Relaxed structures from a DFT study of C on N's site next to C on Si's site in Si3N4 (P63/m)

They can include metastable forms, forms that only their symmetry keeps from distorting, and reference structures, such as a clean host or a free molecule. Many lattices were held, and may come from another functional. Learned potentials proposed many of the starting structures, and made any amorphous part.

A supercell with the defect (2 C, 47 N and 35 Si atoms, charge +1), relaxed in r2SCAN:
84
Lattice="3.8027 -6.5865 -5.8122 3.8027 6.5865 -5.8122 7.6055 0 5.8122" pbc="T T T"
N 9.915 -0.16 -9.457
N 6.19 -1.984 -9.445
N 6.584 2.22 -9.357
Si 9.951 -1.129 -8.061
Si 5.392 -1.499 -7.977
N 5.29 0.244 -7.941
Si 7.41 2.712 -7.866
N 10.005 -0.231 -6.576
Si 7.802 -2.687 -6.538
N 6.224 -1.987 -6.536
Si 5.258 1.193 -6.469
Si 9.761 1.525 -6.52
N 6.692 2.258 -6.294
N 11.401 -2.195 -5.193
N 5.158 -4.597 -5.08
N 3.801 -2.198 -5.055
N 8.614 -2.185 -5.091
Si 5.391 -1.541 -5.082
Si 12.99 -1.51 -5.1
Si 10.009 -1.167 -5.107
N 5.19 0.173 -5.092
N 12.841 0.213 -5.065
N 8.853 1.983 -5.066
N 4.717 4.445 -5.094
Si 3.569 -3.905 -5.047
C 7.424 2.576 -4.974
Si 6.127 5.42 -5.046
C 7.578 4.213 -4.608
N 6.702 2.044 -3.782
N 10.394 -4.401 -3.657
N 9.997 -0.212 -3.655
Si 5.208 1.135 -3.677
Si 9.802 1.517 -3.652
Si 5.987 -5.025 -3.625
N 7.594 -4.389 -3.63
Si 7.81 -2.674 -3.63
N 6.222 -1.981 -3.622
N 2.395 -0.218 -3.618
Si 12.81 1.165 -3.598
N 3.819 2.179 -3.637
N 11.402 2.182 -3.647
Si 3.965 3.896 -3.641
N 7.601 4.351 -2.772
Si 7.423 2.575 -2.296
Si 9.257 5.099 -2.258
N 5.164 -4.598 -2.158
Si 11.196 -3.909 -2.178
N 8.617 -2.184 -2.177
N 11.406 -2.184 -2.192
Si 5.416 -1.501 -2.165
Si 10.016 -1.156 -2.186
Si 2.421 -1.149 -2.153
N 5.254 0.225 -2.2
N 9.015 1.971 -2.179
N 4.807 4.388 -2.194
N 3.82 -2.16 -2.052
Si 5.19 1.166 -0.75
N 6.603 2.213 -0.805
N 9.972 4.591 -0.775
Si 8.97 -5.429 -0.712
N 7.567 -4.408 -0.697
N 10.373 -4.404 -0.715
Si 7.822 -2.694 -0.719
N 6.233 -1.976 -0.712
N 2.396 -0.224 -0.688
N 9.999 -0.212 -0.73
Si 2.2 1.514 -0.707
Si 9.851 1.507 -0.723
N 3.799 2.185 -0.725
N 11.442 2.193 -0.726
Si 11.59 3.907 -0.744
N 8.66 -2.204 0.716
Si 10.036 -1.155 0.728
N 5.224 0.206 0.709
N 8.995 1.964 0.721
Si 7.412 2.668 0.688
Si 5.459 -1.521 0.757
Si 7.881 -2.698 2.177
N 6.352 -1.913 2.174
Si 5.179 1.172 2.163
Si 9.82 1.506 2.188
N 8.653 -2.201 3.649
N 5.186 0.21 3.625
N 8.975 1.952 3.642

A supercell with the defect (2 C, 47 N and 35 Si atoms, charge +1), relaxed in HSE06:
84
Lattice="3.8027 -6.5865 -5.8122 3.8027 6.5865 -5.8122 7.6055 0 5.8122" pbc="T T T"
N 9.916 -0.156 -9.459
N 6.191 -1.983 -9.447
N 6.583 2.222 -9.355
Si 9.95 -1.128 -8.068
Si 5.393 -1.498 -7.978
N 5.292 0.246 -7.939
Si 7.408 2.716 -7.861
N 10.006 -0.232 -6.58
Si 7.803 -2.688 -6.539
N 6.225 -1.987 -6.538
Si 5.263 1.197 -6.466
Si 9.758 1.527 -6.518
N 6.695 2.268 -6.283
N 11.401 -2.196 -5.199
N 5.157 -4.596 -5.079
N 3.801 -2.198 -5.057
N 8.614 -2.185 -5.09
Si 5.391 -1.543 -5.083
Si 12.99 -1.511 -5.103
Si 10.01 -1.168 -5.11
N 5.191 0.172 -5.092
N 12.839 0.213 -5.064
N 8.847 1.989 -5.064
N 4.718 4.446 -5.095
Si 3.567 -3.904 -5.047
C 7.426 2.577 -4.965
Si 6.134 5.416 -5.043
C 7.578 4.213 -4.554
N 6.706 2.036 -3.785
N 10.393 -4.401 -3.658
N 9.996 -0.211 -3.657
Si 5.208 1.132 -3.676
Si 9.801 1.519 -3.653
Si 5.985 -5.021 -3.623
N 7.594 -4.388 -3.628
Si 7.81 -2.674 -3.629
N 6.222 -1.981 -3.623
N 2.395 -0.217 -3.619
Si 12.809 1.165 -3.597
N 3.821 2.178 -3.636
N 11.402 2.182 -3.648
Si 3.965 3.895 -3.643
N 7.6 4.342 -2.824
Si 7.422 2.569 -2.301
Si 9.259 5.096 -2.266
N 5.162 -4.597 -2.155
Si 11.196 -3.908 -2.179
N 8.616 -2.183 -2.175
N 11.406 -2.183 -2.195
Si 5.415 -1.502 -2.165
Si 10.016 -1.155 -2.188
Si 2.423 -1.148 -2.154
N 5.254 0.225 -2.198
N 9.015 1.971 -2.177
N 4.809 4.388 -2.195
N 3.819 -2.159 -2.053
N 6.603 2.214 -0.808
N 9.971 4.59 -0.779
Si 8.967 -5.429 -0.712
N 7.564 -4.409 -0.694
N 10.371 -4.404 -0.716
Si 7.82 -2.694 -0.717
N 6.229 -1.979 -0.711
N 2.399 -0.226 -0.687
N 10 -0.211 -0.732
Si 5.189 1.165 -0.749
Si 2.2 1.513 -0.705
Si 9.853 1.509 -0.722
N 3.799 2.184 -0.724
N 11.445 2.194 -0.725
Si 11.591 3.908 -0.745
N 8.661 -2.204 0.716
Si 10.038 -1.153 0.727
N 5.224 0.205 0.71
N 8.996 1.966 0.722
Si 7.412 2.668 0.687
Si 5.453 -1.526 0.76
Si 7.885 -2.699 2.177
N 6.356 -1.915 2.172
Si 5.177 1.171 2.163
Si 9.821 1.508 2.189
N 8.655 -2.2 3.65
N 5.183 0.206 3.626
N 8.975 1.953 3.643

A supercell with the defect (2 C, 47 N and 35 Si atoms, charge +1), relaxed in PBEsol:
84
Lattice="3.8027 -6.5865 -5.8122 3.8027 6.5865 -5.8122 7.6055 0 5.8122" pbc="T T T"
N 9.921 -0.144 -9.46
N 6.198 -1.996 -9.445
N 6.566 2.226 -9.351
Si 9.965 -1.118 -8.066
Si 5.4 -1.509 -7.976
N 5.297 0.237 -7.936
Si 7.389 2.719 -7.856
N 10.012 -0.219 -6.578
Si 7.82 -2.691 -6.539
N 6.235 -1.998 -6.538
Si 5.262 1.191 -6.465
Si 9.75 1.54 -6.516
N 6.685 2.275 -6.273
N 11.4 -2.196 -5.205
N 5.145 -4.585 -5.079
N 3.8 -2.197 -5.056
N 8.628 -2.184 -5.091
Si 5.398 -1.558 -5.083
Si 12.997 -1.525 -5.102
Si 10.018 -1.155 -5.109
N 5.185 0.159 -5.095
N 12.839 0.201 -5.063
N 8.836 2.001 -5.065
N 4.729 4.456 -5.097
Si 3.548 -3.902 -5.045
C 7.413 2.58 -4.963
Si 6.153 5.423 -5.045
C 7.576 4.21 -4.539
N 6.697 2.033 -3.79
N 10.38 -4.407 -3.657
N 10 -0.198 -3.656
Si 5.201 1.123 -3.678
Si 9.796 1.535 -3.655
Si 5.977 -5.008 -3.623
N 7.593 -4.39 -3.628
Si 7.825 -2.678 -3.63
N 6.23 -1.994 -3.623
N 2.4 -0.202 -3.619
Si 12.801 1.154 -3.596
N 3.823 2.18 -3.637
N 11.402 2.182 -3.65
Si 3.982 3.896 -3.644
N 7.599 4.339 -2.842
Si 7.405 2.57 -2.299
Si 9.26 5.077 -2.266
N 5.148 -4.589 -2.156
Si 11.18 -3.906 -2.178
N 8.628 -2.181 -2.176
N 11.406 -2.182 -2.197
Si 5.422 -1.515 -2.166
Si 2.431 -1.133 -2.154
Si 10.023 -1.143 -2.187
N 5.255 0.213 -2.201
N 9.009 1.987 -2.177
N 4.827 4.387 -2.195
N 3.82 -2.156 -2.047
N 6.588 2.212 -0.805
N 9.976 4.575 -0.778
Si 8.957 -5.443 -0.713
N 7.563 -4.41 -0.694
N 10.356 -4.407 -0.716
Si 7.834 -2.697 -0.718
N 6.236 -1.993 -0.711
N 2.408 -0.212 -0.686
N 10.002 -0.196 -0.732
Si 5.179 1.151 -0.749
Si 2.193 1.526 -0.704
Si 9.85 1.526 -0.723
N 3.798 2.183 -0.724
N 11.448 2.195 -0.729
Si 11.605 3.909 -0.746
N 8.677 -2.203 0.713
Si 10.047 -1.139 0.726
N 5.217 0.188 0.707
N 8.989 1.978 0.721
Si 7.396 2.668 0.688
Si 5.448 -1.547 0.758
Si 7.902 -2.701 2.175
N 6.366 -1.923 2.169
Si 5.166 1.155 2.162
Si 9.816 1.524 2.19
N 8.669 -2.197 3.648
N 5.172 0.19 3.626
N 8.965 1.961 3.643

A supercell with the defect (2 C, 47 N and 35 Si atoms, charge +1), relaxed in RPBE:
84
Lattice="3.8027 -6.5865 -5.8122 3.8027 6.5865 -5.8122 7.6055 0 5.8122" pbc="T T T"
N 9.916 -0.147 -9.459
N 6.197 -1.993 -9.445
N 6.571 2.224 -9.353
Si 9.962 -1.119 -8.064
Si 5.399 -1.507 -7.977
N 5.302 0.237 -7.938
Si 7.392 2.717 -7.861
N 10.009 -0.221 -6.577
Si 7.817 -2.689 -6.539
N 6.234 -1.994 -6.537
Si 5.261 1.19 -6.468
Si 9.752 1.536 -6.518
N 6.684 2.269 -6.283
N 11.4 -2.196 -5.204
N 5.145 -4.591 -5.08
N 3.8 -2.197 -5.056
N 8.623 -2.18 -5.09
Si 5.397 -1.555 -5.083
Si 12.997 -1.523 -5.102
Si 10.016 -1.157 -5.108
N 5.188 0.161 -5.095
N 12.846 0.202 -5.063
N 8.842 1.995 -5.067
N 4.725 4.458 -5.096
Si 3.551 -3.903 -5.047
C 7.415 2.579 -4.968
Si 6.147 5.424 -5.045
C 7.576 4.212 -4.567
N 6.699 2.03 -3.786
N 10.383 -4.408 -3.658
N 9.998 -0.2 -3.656
Si 5.202 1.124 -3.677
Si 9.796 1.531 -3.654
Si 5.978 -5.011 -3.624
N 7.593 -4.39 -3.628
Si 7.822 -2.676 -3.63
N 6.229 -1.989 -3.622
N 2.396 -0.205 -3.619
Si 12.804 1.155 -3.597
N 3.822 2.179 -3.636
N 11.402 2.181 -3.649
Si 3.979 3.897 -3.643
N 7.599 4.344 -2.814
Si 7.408 2.57 -2.296
Si 9.26 5.083 -2.263
N 5.149 -4.594 -2.157
Si 11.183 -3.908 -2.179
N 8.625 -2.178 -2.176
N 11.406 -2.182 -2.197
Si 5.422 -1.512 -2.165
Si 2.429 -1.135 -2.153
Si 10.021 -1.144 -2.187
N 5.259 0.215 -2.2
N 9.009 1.983 -2.177
N 4.823 4.389 -2.194
N 3.82 -2.157 -2.046
N 6.591 2.21 -0.804
N 9.977 4.579 -0.777
Si 8.961 -5.44 -0.712
N 7.564 -4.41 -0.695
N 10.361 -4.408 -0.717
Si 7.832 -2.695 -0.718
N 6.237 -1.987 -0.711
N 2.404 -0.214 -0.687
N 9.998 -0.199 -0.732
Si 5.181 1.153 -0.749
Si 2.193 1.523 -0.705
Si 9.849 1.522 -0.722
N 3.798 2.183 -0.724
N 11.447 2.194 -0.729
Si 11.602 3.909 -0.746
N 8.672 -2.201 0.714
Si 10.044 -1.141 0.727
N 5.219 0.191 0.708
N 8.988 1.972 0.722
Si 7.398 2.667 0.688
Si 5.451 -1.541 0.759
Si 7.898 -2.7 2.176
N 6.367 -1.914 2.171
Si 5.169 1.157 2.163
Si 9.815 1.52 2.189
N 8.665 -2.195 3.649
N 5.176 0.194 3.627
N 8.964 1.956 3.643
